Relaxed structures from a DFT study of F at the Σ3 (112)[1-10] symmetric tilt grain boundary in fcc Al

They can include metastable forms and reference structures, such as a clean host or a free molecule. Learned potentials proposed many of the starting structures, and made any amorphous part.

A periodic cell (128 Al and 1 F atoms), relaxed in r2SCAN with the first 16 atoms held:
129
Lattice="5.6493 6.9189 0 -5.6493 6.9189 0 0 0 26.7754" pbc="T T T"
Al -3.531 4.851 0.653
Al -0.706 4.851 0.653
Al 2.118 4.851 0.653
Al -0.706 11.77 0.653
Al -2.118 2.657 1.684
Al 0.706 2.657 1.684
Al -2.118 9.576 1.684
Al 0.706 9.576 1.684
Al -4.943 6.509 25.64
Al -2.118 6.509 25.64
Al 0.706 6.509 25.64
Al 3.531 6.509 25.64
Al -0.706 1.928 26.274
Al -3.531 8.847 26.274
Al -0.706 8.847 26.274
Al 2.118 8.847 26.274
Al -3.533 7.254 2.166
Al -0.71 7.254 2.172
Al 2.116 7.254 2.174
Al 4.941 7.252 2.17
Al -2.123 5.02 3.123
Al 0.703 5.02 3.124
Al 3.527 5.021 3.125
Al 0.701 11.939 3.123
Al -0.708 2.716 4.029
Al 2.114 2.716 4.029
Al -0.71 9.637 4.029
Al 2.118 9.637 4.03
Al -4.952 7.331 4.704
Al -2.13 7.329 4.704
Al 0.7 7.334 4.706
Al 3.526 7.333 4.705
Al -3.541 5.054 5.566
Al -0.716 5.053 5.568
Al 2.108 5.055 5.565
Al -0.716 11.972 5.568
Al -2.129 2.746 6.418
Al 0.692 2.744 6.421
Al -2.136 9.664 6.418
Al 0.694 9.668 6.418
Al -3.553 7.367 7.177
Al -0.725 7.369 7.171
Al 2.105 7.37 7.171
Al 4.931 7.368 7.178
Al -2.132 5.073 8.01
Al 0.687 5.066 8.011
Al 3.506 5.071 8.01
Al 0.687 11.989 8.015
Al 2.093 2.777 8.849
Al -0.742 9.703 8.831
Al 2.113 9.703 8.832
Al -0.723 2.779 8.852
Al -4.97 7.389 9.635
Al -2.155 7.398 9.602
Al 0.683 7.4 9.584
Al 3.516 7.397 9.607
Al -3.545 5.103 10.45
Al -0.75 12.023 10.448
Al -0.72 5.101 10.461
Al 2.076 5.101 10.46
Al 0.679 9.754 11.206
Al -2.122 2.831 11.3
Al 0.677 2.778 11.299
Al -2.167 9.749 11.302
Al -0.776 7.483 11.971
Al 2.124 7.476 11.974
Al -3.569 7.401 12.1
Al 4.918 7.399 12.1
Al -2.13 5.145 12.921
Al 0.673 5.067 12.913
Al 3.47 5.143 12.92
Al 0.67 11.989 12.905
Al 0.671 9.091 13.864
Al 0.67 1.813 14.066
Al -2.123 8.766 14.055
Al 3.463 8.758 14.057
F 0.667 6.587 14.152
Al -0.77 4.031 15.025
Al 2.106 4.027 15.025
Al -0.76 11.071 15.048
Al 2.096 11.074 15.047
Al -4.98 6.437 15.68
Al -2.166 6.422 15.729
Al 3.503 6.421 15.734
Al 0.666 6.366 15.937
Al -0.72 8.706 16.533
Al 2.055 8.709 16.531
Al -0.746 1.783 16.567
Al -3.564 8.701 16.568
Al -2.154 4.103 17.442
Al 0.672 4.09 17.449
Al -2.157 11.025 17.44
Al 0.672 11.027 17.429
Al -3.568 6.43 18.194
Al 4.914 6.43 18.194
Al -0.759 6.428 18.253
Al 2.108 6.426 18.251
Al 0.68 1.807 19.019
Al -2.141 8.736 19.01
Al 0.68 8.739 19.015
Al 3.5 8.736 19.006
Al 2.093 11.066 19.85
Al -0.726 4.138 19.863
Al 2.097 4.137 19.866
Al -0.726 11.067 19.853
Al -4.96 6.457 20.66
Al -2.14 6.461 20.674
Al 0.691 6.458 20.685
Al 3.52 6.46 20.671
Al -0.724 1.858 21.457
Al -3.546 8.78 21.457
Al -0.721 8.777 21.454
Al 2.105 8.777 21.454
Al -2.125 4.176 22.29
Al 0.701 4.174 22.294
Al -2.121 11.098 22.291
Al 0.701 11.095 22.292
Al -3.533 6.493 23.131
Al -0.712 6.498 23.13
Al 2.117 6.498 23.13
Al 4.942 6.495 23.131
Al 0.702 1.881 23.878
Al -2.12 8.803 23.877
Al 0.704 8.805 23.878
Al 3.529 8.804 23.877
Al -0.703 4.208 24.709
Al 2.122 4.209 24.71
Al -0.703 11.126 24.711
Al 2.126 11.126 24.711

A periodic cell (128 Al and 1 F atoms), relaxed in r2SCAN with the first 16 atoms held:
129
Lattice="5.6493 6.9189 0 -5.6493 6.9189 0 0 0 26.7754" pbc="T T T"
Al -3.531 4.851 0.653
Al -0.706 4.851 0.653
Al 2.118 4.851 0.653
Al -0.706 11.77 0.653
Al -2.118 2.657 1.684
Al 0.706 2.657 1.684
Al -2.118 9.576 1.684
Al 0.706 9.576 1.684
Al -4.943 6.509 25.64
Al -2.118 6.509 25.64
Al 0.706 6.509 25.64
Al 3.531 6.509 25.64
Al -0.706 1.928 26.274
Al -3.531 8.847 26.274
Al -0.706 8.847 26.274
Al 2.118 8.847 26.274
Al -3.53 7.247 2.184
Al -0.707 7.245 2.184
Al 2.115 7.245 2.182
Al 4.941 7.246 2.183
Al -2.123 4.996 3.131
Al 0.702 5 3.128
Al 3.529 4.998 3.126
Al 0.704 11.917 3.127
Al -0.712 2.683 4.028
Al 2.119 2.681 4.027
Al -0.704 9.598 4.028
Al 2.114 9.597 4.028
Al -4.949 7.29 4.718
Al -2.122 7.29 4.718
Al 0.698 7.287 4.722
Al 3.522 7.288 4.719
Al -3.541 5 5.573
Al -0.718 5.001 5.576
Al 2.109 5.004 5.573
Al -0.717 11.919 5.571
Al -2.143 2.685 6.412
Al 0.694 2.683 6.402
Al -2.126 9.603 6.412
Al 0.693 9.6 6.426
Al -3.546 7.293 7.183
Al -0.724 7.302 7.198
Al 2.097 7.302 7.201
Al 4.923 7.293 7.184
Al -2.137 4.997 8.017
Al 0.683 5 8.01
Al 3.505 4.995 8.02
Al 0.683 11.899 8.013
Al -0.754 2.688 8.79
Al 2.118 2.687 8.793
Al -0.73 9.613 8.851
Al 2.094 9.614 8.853
Al -4.971 7.266 9.616
Al -2.146 7.303 9.658
Al 0.679 7.313 9.659
Al 3.5 7.302 9.656
Al -3.554 5.003 10.459
Al -0.719 5.013 10.461
Al 2.069 5.009 10.463
Al -0.74 11.922 10.459
Al 0.677 2.625 11.06
Al -2.151 2.709 11.279
Al -2.144 9.627 11.277
Al 0.677 9.641 11.294
Al -3.555 7.295 12.144
Al 4.896 7.299 12.144
Al -0.753 7.384 12.136
Al 2.097 7.386 12.138
F 0.672 3.175 12.799
Al -2.135 5.028 12.916
Al 3.477 5.02 12.915
Al 0.669 11.89 12.89
Al 0.67 5.253 13.028
Al -2.17 8.874 14.052
Al 0.671 8.867 14.055
Al 3.508 8.873 14.051
Al 0.669 1.744 14.166
Al -0.763 4.208 15.133
Al 2.099 4.206 15.136
Al -0.743 11.094 15.063
Al 2.079 11.092 15.063
Al -2.168 6.518 15.685
Al 0.667 6.532 15.712
Al 3.504 6.517 15.689
Al -4.98 6.446 15.787
Al -0.741 1.865 16.584
Al -3.568 8.784 16.584
Al -0.753 8.79 16.563
Al 2.089 8.787 16.562
Al -2.162 4.186 17.472
Al 0.669 4.188 17.483
Al -2.148 11.104 17.47
Al 0.67 11.085 17.462
Al -3.556 6.5 18.214
Al -0.742 6.505 18.198
Al 2.09 6.504 18.195
Al 4.905 6.497 18.214
Al 0.68 1.876 19.029
Al -2.143 8.799 19.025
Al 0.679 8.794 19.018
Al 3.504 8.799 19.027
Al -0.731 4.202 19.87
Al 2.095 4.202 19.871
Al -0.727 11.118 19.872
Al 2.091 11.121 19.871
Al -4.961 6.512 20.672
Al -2.131 6.51 20.67
Al 0.69 6.513 20.669
Al 3.512 6.511 20.673
Al -0.725 1.904 21.464
Al -3.548 8.822 21.464
Al -0.722 8.822 21.463
Al 2.103 8.821 21.465
Al -2.126 4.212 22.3
Al 0.698 4.215 22.298
Al -2.123 11.134 22.301
Al 0.699 11.134 22.299
Al -3.537 6.525 23.134
Al -0.712 6.523 23.13
Al 2.113 6.524 23.133
Al 4.939 6.524 23.134
Al 0.702 1.906 23.88
Al -2.122 8.826 23.879
Al 0.702 8.827 23.88
Al 3.526 8.826 23.88
Al -0.705 4.22 24.713
Al 2.119 4.218 24.714
Al -0.701 11.137 24.714
Al 2.119 11.139 24.715

A periodic cell (128 Al and 1 F atoms), relaxed in r2SCAN with the first 16 atoms held:
129
Lattice="5.6493 6.9189 0 -5.6493 6.9189 0 0 0 26.7754" pbc="T T T"
Al -3.531 4.851 0.653
Al -0.706 4.851 0.653
Al 2.118 4.851 0.653
Al -0.706 11.77 0.653
Al -2.118 2.657 1.684
Al 0.706 2.657 1.684
Al -2.118 9.576 1.684
Al 0.706 9.576 1.684
Al -4.943 6.509 25.64
Al -2.118 6.509 25.64
Al 0.706 6.509 25.64
Al 3.531 6.509 25.64
Al -0.706 1.928 26.274
Al -3.531 8.847 26.274
Al -0.706 8.847 26.274
Al 2.118 8.847 26.274
Al -3.532 7.24 2.192
Al -0.71 7.238 2.191
Al 2.116 7.24 2.193
Al 4.94 7.24 2.195
Al -2.123 4.985 3.133
Al 0.702 4.982 3.133
Al 3.527 4.984 3.135
Al 0.703 11.903 3.131
Al -0.708 2.653 4.035
Al 2.115 2.651 4.037
Al -0.711 9.57 4.033
Al 2.116 9.572 4.033
Al -4.951 7.261 4.734
Al -2.129 7.26 4.732
Al 0.696 7.258 4.726
Al 3.524 7.26 4.733
Al -3.542 4.967 5.58
Al -0.718 4.958 5.577
Al 2.107 4.958 5.58
Al -0.718 11.884 5.583
Al -2.133 2.636 6.426
Al 0.69 2.635 6.431
Al -2.138 9.557 6.424
Al 0.689 9.558 6.42
Al -0.724 7.248 7.199
Al 2.094 7.246 7.2
Al -3.55 7.251 7.216
Al 4.922 7.252 7.215
Al -2.144 4.942 8.016
Al 0.68 4.932 8.014
Al 3.506 4.94 8.018
Al 0.684 11.867 8.024
Al -0.731 9.557 8.833
Al 2.087 9.557 8.831
Al -0.733 2.627 8.857
Al 2.093 2.628 8.856
Al -4.975 7.246 9.696
Al -2.126 7.238 9.653
Al 0.674 7.212 9.653
Al 3.475 7.238 9.652
Al -0.739 4.926 10.45
Al -0.737 11.856 10.447
Al -3.571 4.94 10.451
Al 2.079 4.926 10.451
Al 0.671 9.441 11.217
Al 0.668 2.605 11.307
Al -2.118 9.559 11.259
Al 3.461 9.563 11.258
Al -3.439 7.32 12.129
Al 4.768 7.33 12.125
Al -0.726 7.233 12.23
Al 2.06 7.23 12.229
Al 0.67 11.508 12.839
Al -2.169 4.885 12.853
Al 0.661 4.907 12.873
Al 3.493 4.882 12.854
F -5.002 6.539 13.045
Al 0.666 8.896 14.03
Al -2.175 8.955 14.024
Al 3.506 8.96 14.025
Al 0.667 2.231 14.077
Al -0.772 4.306 15.105
Al 2.101 4.308 15.105
Al -0.741 11.175 15.093
Al 2.075 11.174 15.092
Al -2.187 6.603 15.647
Al 0.669 6.59 15.646
Al 3.525 6.602 15.642
Al -4.981 6.56 15.885
Al -0.749 8.851 16.538
Al 2.086 8.85 16.538
Al -0.744 1.944 16.55
Al -3.572 8.867 16.554
Al -2.161 4.254 17.468
Al 0.671 4.252 17.463
Al 0.671 11.146 17.486
Al -2.148 11.169 17.47
Al -3.544 6.565 18.234
Al -0.739 6.564 18.173
Al 2.088 6.564 18.174
Al 4.894 6.566 18.235
Al 0.678 1.941 19.013
Al 0.68 8.841 19.007
Al -2.141 8.855 19.009
Al 3.499 8.857 19.013
Al -0.729 4.253 19.865
Al 2.095 4.253 19.866
Al -0.729 11.165 19.876
Al 2.097 11.165 19.875
Al -4.961 6.556 20.671
Al -2.127 6.554 20.668
Al 0.689 6.552 20.655
Al 3.509 6.555 20.672
Al -0.724 1.94 21.457
Al -3.545 8.859 21.455
Al -0.721 8.857 21.454
Al 2.099 8.859 21.457
Al -2.126 4.245 22.298
Al 0.698 4.245 22.295
Al -2.127 11.162 22.298
Al 0.698 11.161 22.294
Al -3.535 6.547 23.13
Al -0.709 6.549 23.13
Al 2.113 6.546 23.13
Al 4.936 6.547 23.132
Al 0.7 1.928 23.877
Al -2.123 8.846 23.876
Al 0.701 8.845 23.878
Al 3.525 8.845 23.878
Al -0.706 4.23 24.711
Al 2.12 4.229 24.712
Al -0.7 11.148 24.71
Al 2.119 11.147 24.71

A periodic cell (127 Al and 1 F atoms), relaxed in r2SCAN with the first 16 atoms held:
128
Lattice="5.6493 6.9189 0 -5.6493 6.9189 0 0 0 26.7754" pbc="T T T"
Al -3.531 4.851 0.653
Al -0.706 4.851 0.653
Al 2.118 4.851 0.653
Al -0.706 11.77 0.653
Al -2.118 2.657 1.684
Al 0.706 2.657 1.684
Al -2.118 9.576 1.684
Al 0.706 9.576 1.684
Al -4.943 6.509 25.64
Al -2.118 6.509 25.64
Al 0.706 6.509 25.64
Al 3.531 6.509 25.64
Al -0.706 1.928 26.274
Al -3.531 8.847 26.274
Al -0.706 8.847 26.274
Al 2.118 8.847 26.274
Al -3.532 7.248 2.203
Al -0.711 7.248 2.196
Al 4.94 7.248 2.194
Al 2.117 7.25 2.195
Al -2.124 5 3.136
Al 0.7 4.999 3.136
Al 3.528 5.002 3.135
Al 0.702 11.92 3.138
Al -0.709 2.686 4.039
Al 2.115 2.686 4.039
Al -0.712 9.605 4.038
Al 2.115 9.605 4.037
Al -4.954 7.295 4.738
Al -2.128 7.295 4.737
Al 0.697 7.296 4.736
Al 3.524 7.296 4.732
Al -3.544 5.01 5.587
Al -0.72 5.009 5.586
Al 2.105 5.008 5.584
Al -0.721 11.929 5.584
Al -2.135 2.692 6.433
Al 0.694 2.691 6.433
Al -2.137 9.61 6.438
Al 0.684 9.609 6.431
Al -3.552 7.309 7.222
Al -0.729 7.311 7.222
Al 2.097 7.309 7.217
Al 4.922 7.309 7.217
Al -2.143 5.009 8.031
Al 0.682 5.008 8.024
Al 3.504 5.007 8.032
Al 0.677 11.926 8.028
Al -0.723 2.71 8.845
Al 2.079 9.628 8.844
Al 2.094 2.702 8.868
Al -0.739 9.621 8.869
Al -4.979 7.326 9.682
Al -2.151 7.321 9.693
Al 0.674 7.324 9.679
Al 3.499 7.317 9.679
Al -3.577 5.029 10.455
Al -0.731 5.027 10.455
Al 2.08 5.015 10.462
Al -0.74 11.934 10.461
Al -2.152 2.742 11.207
Al 0.671 2.727 11.295
Al -2.157 9.626 11.312
Al 0.673 9.643 11.293
Al -3.576 7.34 12.197
Al -0.741 7.339 12.192
Al 2.08 7.349 12.17
Al 4.896 7.346 12.174
Al -2.161 5.004 12.871
Al 0.681 5.033 12.912
Al 3.486 4.998 12.87
Al 0.646 11.948 12.913
Al 3.489 9.034 13.847
Al 0.682 2.028 14.033
Al 0.647 8.956 14.027
Al -2.162 8.898 14.052
Al -0.754 4.171 15.055
Al 2.111 4.265 15.08
Al 2.08 11.093 15.055
Al -0.785 11.181 15.082
F 3.478 8.001 15.507
Al -2.161 6.507 15.623
Al -4.927 6.514 15.658
Al 0.602 6.513 15.655
Al -3.536 8.81 16.539
Al -0.783 8.811 16.534
Al -0.652 1.824 16.562
Al 1.98 8.75 16.57
Al -2.161 4.125 17.412
Al 0.67 4.18 17.433
Al -2.158 11.135 17.446
Al 0.654 11.1 17.435
Al -3.549 6.492 18.158
Al -0.773 6.489 18.157
Al 2.069 6.486 18.16
Al 4.913 6.487 18.157
Al 0.695 1.876 19.021
Al -2.153 8.812 19.011
Al 0.649 8.793 19.023
Al 3.496 8.767 18.967
Al -0.739 4.184 19.838
Al 2.092 11.105 19.847
Al 2.085 4.201 19.858
Al -0.735 11.121 19.864
Al -4.963 6.506 20.637
Al 0.683 6.504 20.636
Al 3.509 6.508 20.647
Al -2.142 6.504 20.651
Al -0.728 1.893 21.439
Al -3.551 8.81 21.45
Al 2.096 8.811 21.438
Al -0.731 8.811 21.45
Al -2.13 4.204 22.274
Al 0.695 4.209 22.282
Al -2.128 11.127 22.288
Al 0.698 11.127 22.276
Al -3.542 6.519 23.119
Al -0.713 6.518 23.116
Al 2.107 6.519 23.109
Al 4.939 6.518 23.109
Al 0.697 1.904 23.869
Al -2.128 8.822 23.877
Al 0.703 8.822 23.869
Al 3.524 8.822 23.87
Al -0.702 4.218 24.705
Al 2.117 4.217 24.707
Al -0.702 11.137 24.707
Al 2.122 11.137 24.705

A periodic cell (127 Al and 1 F atoms), relaxed in r2SCAN with the first 16 atoms held:
128
Lattice="5.6493 6.9189 0 -5.6493 6.9189 0 0 0 26.7754" pbc="T T T"
Al -3.531 4.851 0.653
Al -0.706 4.851 0.653
Al 2.118 4.851 0.653
Al -0.706 11.77 0.653
Al -2.118 2.657 1.684
Al 0.706 2.657 1.684
Al -2.118 9.576 1.684
Al 0.706 9.576 1.684
Al -4.943 6.509 25.64
Al -2.118 6.509 25.64
Al 0.706 6.509 25.64
Al 3.531 6.509 25.64
Al -0.706 1.928 26.274
Al -3.531 8.847 26.274
Al -0.706 8.847 26.274
Al 2.118 8.847 26.274
Al -3.529 7.248 2.21
Al -0.708 7.245 2.201
Al 2.116 7.242 2.202
Al 4.942 7.246 2.202
Al -2.122 4.994 3.141
Al 0.704 4.994 3.142
Al 3.528 4.993 3.141
Al 0.705 11.911 3.141
Al -0.707 2.671 4.045
Al 2.116 2.673 4.046
Al -0.706 9.59 4.043
Al 2.116 9.591 4.044
Al -4.949 7.281 4.747
Al -2.126 7.282 4.746
Al 0.699 7.281 4.745
Al 3.524 7.28 4.744
Al -3.544 4.992 5.595
Al -0.718 4.993 5.59
Al 2.109 4.991 5.594
Al -0.717 11.908 5.595
Al -2.135 2.672 6.447
Al 0.693 2.673 6.447
Al -2.133 9.593 6.449
Al 0.692 9.595 6.448
Al -3.545 7.288 7.225
Al -0.722 7.29 7.229
Al 2.097 7.288 7.226
Al 4.926 7.289 7.226
Al -2.139 4.986 8.032
Al 0.683 4.982 8.032
Al 3.513 4.982 8.046
Al 0.685 11.902 8.045
Al -0.728 2.681 8.875
Al 2.098 2.685 8.88
Al -0.726 9.607 8.885
Al 2.096 9.604 8.88
Al -4.962 7.296 9.675
Al -2.141 7.299 9.689
Al 0.676 7.299 9.689
Al 3.497 7.296 9.676
Al -3.547 4.991 10.457
Al -0.738 4.988 10.455
Al 2.072 4.99 10.454
Al -0.737 11.92 10.498
Al -2.15 2.689 11.325
Al 0.678 2.687 11.324
Al -2.152 9.603 11.318
Al 0.68 9.607 11.326
Al 4.906 7.313 12.121
Al -3.566 7.306 12.192
Al -0.74 7.317 12.179
Al 2.09 7.302 12.19
Al 3.377 4.948 12.892
Al -2.124 5.002 12.888
Al 0.635 4.991 12.887
Al 0.77 11.882 12.901
F -0.756 11.61 13.865
Al -2.179 8.862 14.049
Al 0.646 1.887 14.069
Al 3.509 8.804 14.071
Al 0.691 8.857 14.053
Al -0.749 4.154 15.04
Al 2.032 4.16 15.063
Al 2.118 11.085 15.062
Al -4.947 6.495 15.742
Al -2.136 6.509 15.652
Al 0.634 6.511 15.657
Al 3.447 6.498 15.751
Al -3.57 8.781 16.548
Al 2.069 8.785 16.546
Al -0.746 8.873 16.457
Al -0.745 1.86 16.557
Al -2.15 4.196 17.439
Al 0.657 4.194 17.44
Al -2.13 11.113 17.385
Al 0.636 11.111 17.383
Al -3.559 6.507 18.189
Al -0.747 6.54 18.156
Al 2.071 6.506 18.191
Al 4.907 6.498 18.181
Al 0.68 1.889 19.005
Al -2.148 8.812 18.984
Al 0.671 8.817 18.987
Al 3.496 8.812 19.012
Al 2.102 4.209 19.832
Al -0.731 11.127 19.84
Al 2.084 11.129 19.833
Al -0.733 4.218 19.852
Al -4.964 6.519 20.649
Al -2.14 6.515 20.649
Al 0.682 6.52 20.648
Al 3.51 6.518 20.65
Al -0.725 1.91 21.444
Al -3.546 8.83 21.442
Al -0.726 8.826 21.44
Al 2.096 8.831 21.437
Al -2.134 4.219 22.277
Al 0.701 4.218 22.279
Al -2.128 11.137 22.276
Al 0.696 11.14 22.275
Al -3.538 6.526 23.113
Al -0.717 6.528 23.12
Al 2.111 6.528 23.116
Al 4.934 6.531 23.117
Al 0.706 1.912 23.87
Al -2.124 8.827 23.868
Al 0.699 8.828 23.868
Al 3.525 8.829 23.868
Al -0.706 4.223 24.7
Al 2.121 4.222 24.704
Al -0.708 11.14 24.707
Al 2.118 11.141 24.704

A slab (128 Al and 1 F atoms), relaxed in r2SCAN with the first 16 atoms held:
129
Lattice="5.6493 6.9189 0 -5.6493 6.9189 0 0 0 38.37" pbc="T T F"
Al -4.946 6.521 17.915
Al -2.121 6.521 17.915
Al 0.703 6.521 17.915
Al 3.528 6.521 17.915
Al -0.709 1.93 18.584
Al -3.533 8.849 18.584
Al -0.709 8.849 18.584
Al 2.116 8.849 18.584
Al -3.533 4.887 19.699
Al -0.709 4.887 19.699
Al 2.116 4.887 19.699
Al -0.709 11.806 19.699
Al -2.121 2.717 20.74
Al 0.703 2.718 20.74
Al -2.121 9.636 20.74
Al 0.703 9.636 20.74
Al 0.727 1.967 6.462
Al -2.097 8.887 6.461
Al 0.726 8.888 6.46
Al 3.553 8.888 6.462
Al -0.686 4.227 7.24
Al 2.138 4.226 7.242
Al -0.686 11.148 7.238
Al 2.138 11.147 7.239
Al -4.926 6.531 7.937
Al -2.102 6.532 7.938
Al 0.723 6.532 7.94
Al 3.548 6.532 7.94
Al -0.684 1.934 8.891
Al -3.509 8.852 8.891
Al -0.684 8.854 8.889
Al 2.141 8.854 8.891
Al -2.099 4.243 9.701
Al 0.725 4.242 9.702
Al -2.098 11.16 9.702
Al 0.726 11.162 9.699
Al -3.514 6.553 10.461
Al -0.69 6.554 10.462
Al 2.135 6.554 10.462
Al 4.959 6.553 10.461
Al 0.72 1.933 11.306
Al -2.104 8.852 11.306
Al 0.72 8.852 11.305
Al 3.546 8.852 11.306
Al -0.7 4.251 12.124
Al 2.126 4.251 12.123
Al -0.699 11.17 12.123
Al 2.126 11.171 12.123
Al -4.939 6.552 12.932
Al -2.114 6.552 12.933
Al 0.711 6.552 12.932
Al 3.536 6.552 12.932
Al -0.702 1.933 13.747
Al -3.526 8.852 13.747
Al -0.701 8.853 13.748
Al 2.123 8.852 13.747
Al -2.117 4.238 14.563
Al 0.707 4.24 14.563
Al -2.117 11.159 14.563
Al 0.708 11.158 14.562
Al -3.531 6.542 15.405
Al -0.706 6.542 15.406
Al 2.118 6.54 15.405
Al 4.943 6.542 15.406
Al 0.704 1.927 16.172
Al -2.12 8.847 16.172
Al 0.705 8.846 16.172
Al 3.529 8.845 16.172
Al -0.705 4.226 16.99
Al 2.12 4.227 16.991
Al -0.703 11.145 16.99
Al 2.12 11.145 16.989
Al -3.531 7.294 21.238
Al -0.706 7.295 21.241
Al 2.117 7.293 21.237
Al 4.943 7.294 21.243
Al -2.121 5.056 22.186
Al 0.704 5.055 22.186
Al 3.528 5.055 22.187
Al 0.703 11.973 22.187
Al -0.705 2.739 23.098
Al 2.118 2.735 23.098
Al -0.708 9.659 23.097
Al 2.117 9.659 23.095
Al -4.943 7.349 23.78
Al -2.114 7.349 23.78
Al 0.708 7.354 23.776
Al 3.531 7.352 23.774
Al -3.526 5.064 24.637
Al -0.698 5.063 24.64
Al 2.123 5.064 24.637
Al -0.703 11.984 24.641
Al -2.113 2.754 25.509
Al 0.714 2.752 25.51
Al -2.115 9.672 25.509
Al 0.71 9.675 25.509
Al -3.521 7.371 26.269
Al -0.7 7.372 26.259
Al 2.127 7.372 26.261
Al 4.955 7.37 26.255
Al -2.102 5.063 27.093
Al 0.728 5.059 27.09
Al 3.544 5.06 27.088
Al 0.724 11.983 27.092
Al -0.69 2.757 27.954
Al 2.135 2.771 27.968
Al -0.689 9.675 27.956
Al 2.135 9.682 27.953
Al -4.914 7.378 28.693
Al -2.101 7.378 28.695
Al 0.725 7.363 28.687
Al 3.556 7.364 28.689
Al 2.144 5.049 29.543
Al -3.503 5.06 29.518
Al -0.691 5.065 29.491
Al -0.666 11.989 29.492
Al -2.099 2.744 30.458
Al 0.715 2.741 30.48
Al -2.091 9.658 30.48
Al 0.726 9.662 30.461
Al 2.145 7.373 31.1
Al -3.506 7.339 31.166
Al -0.674 7.346 31.154
Al 4.964 7.349 31.157
Al -2.067 5.078 31.957
Al 0.702 5.085 31.955
Al 3.586 5.097 31.956
Al 0.707 12.001 31.96
F 2.145 4.815 33.117

A slab (128 Al and 1 F atoms), relaxed in r2SCAN with the first 16 atoms held:
129
Lattice="5.6493 6.9189 0 -5.6493 6.9189 0 0 0 38.37" pbc="T T F"
Al -4.946 6.521 17.915
Al -2.121 6.521 17.915
Al 0.703 6.521 17.915
Al 3.528 6.521 17.915
Al -0.709 1.93 18.584
Al -3.533 8.849 18.584
Al -0.709 8.849 18.584
Al 2.116 8.849 18.584
Al -3.533 4.887 19.699
Al -0.709 4.887 19.699
Al 2.116 4.887 19.699
Al -0.709 11.806 19.699
Al -2.121 2.717 20.74
Al 0.703 2.718 20.74
Al -2.121 9.636 20.74
Al 0.703 9.636 20.74
F -3.504 4.956 5.123
Al 0.734 1.947 6.472
Al -2.105 8.866 6.471
Al 0.716 8.89 6.491
Al 3.563 8.89 6.492
Al -3.51 4.397 6.706
Al 2.142 4.221 7.239
Al -0.677 4.218 7.256
Al -0.689 11.138 7.253
Al 0.734 6.538 7.937
Al 3.544 6.537 7.938
Al -4.918 6.521 7.98
Al -2.105 6.522 7.983
Al -0.681 1.933 8.9
Al -3.508 8.855 8.902
Al -0.684 8.853 8.899
Al 2.142 8.89 8.886
Al -2.116 4.239 9.677
Al 0.728 4.247 9.703
Al -2.094 11.166 9.702
Al 0.752 11.156 9.675
Al -3.512 6.553 10.476
Al -0.686 6.55 10.463
Al 2.138 6.568 10.452
Al 4.962 6.551 10.464
Al 0.719 1.938 11.311
Al -2.101 8.859 11.312
Al 0.721 8.853 11.312
Al 3.548 8.852 11.312
Al -0.705 4.254 12.114
Al 2.128 4.255 12.125
Al -0.689 11.173 12.113
Al 2.127 11.17 12.13
Al -4.937 6.554 12.934
Al -2.112 6.555 12.935
Al 0.712 6.553 12.929
Al 3.537 6.552 12.93
Al -0.701 1.936 13.747
Al -3.525 8.855 13.746
Al -0.699 8.855 13.744
Al 2.124 8.852 13.749
Al -2.116 4.241 14.561
Al 0.707 4.24 14.562
Al -2.115 11.16 14.563
Al 0.708 11.161 14.561
Al -3.53 6.545 15.406
Al -0.706 6.545 15.405
Al 2.118 6.542 15.404
Al 4.943 6.544 15.405
Al 0.706 1.928 16.173
Al -2.119 8.848 16.171
Al 0.704 8.847 16.172
Al 3.53 8.846 16.173
Al -0.703 4.226 16.99
Al 2.121 4.226 16.99
Al -0.703 11.145 16.991
Al 2.122 11.146 16.988
Al -3.532 7.294 21.242
Al -0.708 7.295 21.242
Al 2.117 7.295 21.241
Al 4.942 7.295 21.242
Al -2.123 5.056 22.187
Al 0.703 5.057 22.187
Al 3.526 5.055 22.187
Al 0.702 11.974 22.188
Al -0.708 2.737 23.096
Al 2.117 2.737 23.097
Al -0.708 9.655 23.097
Al 2.116 9.656 23.097
Al -4.943 7.349 23.781
Al -2.118 7.349 23.781
Al 0.707 7.349 23.782
Al 3.531 7.349 23.781
Al -3.529 5.062 24.64
Al -0.703 5.063 24.64
Al 2.121 5.063 24.641
Al -0.704 11.981 24.641
Al -2.116 2.754 25.509
Al 0.709 2.754 25.509
Al -2.116 9.672 25.51
Al 0.709 9.672 25.51
Al -3.524 7.372 26.263
Al -0.7 7.372 26.264
Al 2.124 7.371 26.263
Al 4.949 7.372 26.263
Al -2.104 5.06 27.091
Al 0.721 5.059 27.092
Al 3.545 5.059 27.092
Al 0.72 11.978 27.091
Al -0.692 2.759 27.958
Al 2.132 2.759 27.959
Al -0.693 9.677 27.959
Al 2.132 9.678 27.958
Al -4.924 7.368 28.698
Al -2.1 7.369 28.698
Al 0.725 7.369 28.698
Al 3.55 7.369 28.698
Al -3.507 5.058 29.51
Al -0.682 5.058 29.511
Al 2.142 5.058 29.511
Al -0.683 11.976 29.511
Al -2.103 2.739 30.479
Al 0.721 2.739 30.479
Al -2.104 9.658 30.48
Al 0.721 9.658 30.478
Al -3.509 7.353 31.153
Al -0.685 7.353 31.153
Al 2.14 7.352 31.153
Al 4.965 7.352 31.153
Al -2.096 5.095 31.947
Al 0.728 5.096 31.948
Al 3.553 5.094 31.948
Al 0.728 12.014 31.946
